Relaxed surfaces of FeB4 (P42/nmc)

Miller indices refer to the conventional cell with roughly a = 3.6 Å, c = 5.2 Å. A slab's termination, or an adsorbate's site, needn't be the most stable one. Unless it was free, the lattice is the bulk crystal's, which may come from another functional.

A (100) slab (48 B and 12 Fe atoms), relaxed in r2SCAN:
60
Lattice="5.1188 0 0 0 7.2348 0 0 0 24.9982" pbc="T T F"
B 2.106 1.809 7.487
B 2.106 5.426 7.487
Fe 2.55 0 8.071
Fe 2.55 3.617 8.071
B 0.803 0.885 8.195
B 0.803 2.732 8.195
B 0.803 4.503 8.195
B 0.803 6.35 8.195
B 3.378 1.809 8.698
B 3.378 5.426 8.698
B 4.473 0 8.776
B 4.473 3.617 8.776
Fe 0.004 1.809 9.808
Fe 0.004 5.426 9.808
B 1.909 0.915 9.871
B 1.909 2.703 9.871
B 1.909 4.532 9.871
B 1.909 6.32 9.871
B 4.448 0 10.661
B 3.209 1.809 10.65
B 4.448 3.617 10.661
B 3.209 5.426 10.65
Fe 2.561 0 11.605
B 0.64 0.898 11.603
B 0.64 2.72 11.603
Fe 2.561 3.617 11.605
B 0.64 4.515 11.603
B 0.64 6.337 11.603
B 4.461 0 12.498
B 3.217 1.809 12.5
B 4.461 3.617 12.498
B 3.217 5.426 12.5
B 1.92 0.911 13.395
Fe 5.118 1.809 13.393
B 1.92 2.706 13.395
B 1.92 4.528 13.395
Fe 5.118 5.426 13.393
B 1.92 6.324 13.395
B 4.469 0 14.348
B 3.23 1.809 14.337
B 4.469 3.617 14.348
B 3.23 5.426 14.337
B 0.65 0.894 15.127
B 0.65 2.723 15.127
B 0.65 4.512 15.127
B 0.65 6.341 15.127
Fe 2.555 0 15.19
Fe 2.555 3.617 15.19
B 3.205 1.809 16.223
B 3.205 5.426 16.223
B 4.3 0 16.3
B 4.3 3.617 16.3
B 1.756 0.924 16.803
B 1.756 2.694 16.803
B 1.756 4.541 16.803
B 1.756 6.311 16.803
Fe 0.009 1.809 16.927
Fe 0.009 5.426 16.927
B 0.454 0 17.511
B 0.454 3.617 17.511

A (100) slab (24 B and 6 Fe atoms), relaxed in r2SCAN with the first 10 atoms held:
30
Lattice="3.6174 0 0 0 5.1188 0 0 0 24.0908" pbc="T T F"
B 1.809 3.212 10.687
B 0 4.467 10.693
B 0.901 0.652 11.595
B 2.716 0.652 11.595
Fe 0 2.559 11.595
B 1.809 3.212 12.502
B 0 4.467 12.496
Fe 1.809 0 13.403
B 0.907 1.907 13.403
B 2.71 1.907 13.403
B 0 4.409 7.205
B 1.809 4.34 7.371
B 0.896 0.705 7.918
B 2.722 0.705 7.918
Fe 0 2.603 8.048
B 1.809 3.196 8.89
B 0 4.527 8.941
B 0.906 1.924 9.789
B 2.711 1.924 9.789
Fe 1.809 5.113 9.754
B 1.809 3.214 14.33
B 0 4.454 14.339
B 0.897 0.602 15.222
B 2.72 0.602 15.222
Fe 0 2.536 15.17
B 1.809 3.185 16.207
B 0 4.338 16.18
B 0.928 1.753 16.784
B 2.689 1.753 16.784
Fe 1.809 5.09 16.945

A (001) slab (48 B and 12 Fe atoms), relaxed in r2SCAN:
60
Lattice="3.6174 0 0 0 7.2348 0 0 0 28.2415" pbc="T T F"
B 1.808 4.628 6.989
B 1.808 6.232 6.989
B 1.808 0.576 7.34
B 1.808 3.049 7.339
Fe 3.616 3.655 7.766
Fe 3.616 7.205 7.767
B 0.9 1.813 8.105
B 2.716 1.813 8.105
B 0.891 5.43 8.352
B 2.724 5.43 8.352
B 0.903 3.654 9.627
B 2.712 3.654 9.627
B 0.903 7.206 9.627
B 2.712 7.206 9.627
Fe 1.808 1.813 10.227
Fe 1.808 5.43 10.282
B 3.616 0.909 10.871
B 3.616 2.717 10.872
B 3.616 4.525 10.939
B 3.616 6.334 10.939
B 1.808 0.918 12.158
B 1.808 2.708 12.158
B 1.808 4.522 12.172
B 1.808 6.337 12.171
Fe 3.616 0.01 12.817
Fe 3.616 3.616 12.818
B 0.905 1.814 13.466
B 2.71 1.814 13.466
B 0.907 5.429 13.474
B 2.708 5.429 13.474
B 0.9 0.005 14.72
B 2.716 0.005 14.72
B 0.901 3.62 14.729
B 2.714 3.62 14.729
Fe 1.808 1.819 15.377
Fe 1.808 5.424 15.378
B 3.616 0.912 16.023
B 3.616 2.726 16.036
B 3.616 4.516 16.037
B 3.616 6.332 16.023
B 1.808 0.909 17.255
B 1.808 2.717 17.323
B 1.808 4.526 17.323
B 1.808 6.335 17.255
Fe 3.616 0.004 17.913
Fe 3.616 3.621 17.967
B 0.904 1.78 18.568
B 2.712 1.78 18.568
B 0.904 5.463 18.568
B 2.712 5.463 18.568
B 0.916 0.004 19.842
B 2.7 0.004 19.842
B 0.907 3.621 20.089
B 2.708 3.621 20.089
Fe 1.808 1.779 20.428
Fe 1.808 5.464 20.428
B 3.616 2.385 20.856
B 3.616 4.858 20.855
B 3.616 0.806 21.205
B 3.616 6.437 21.205
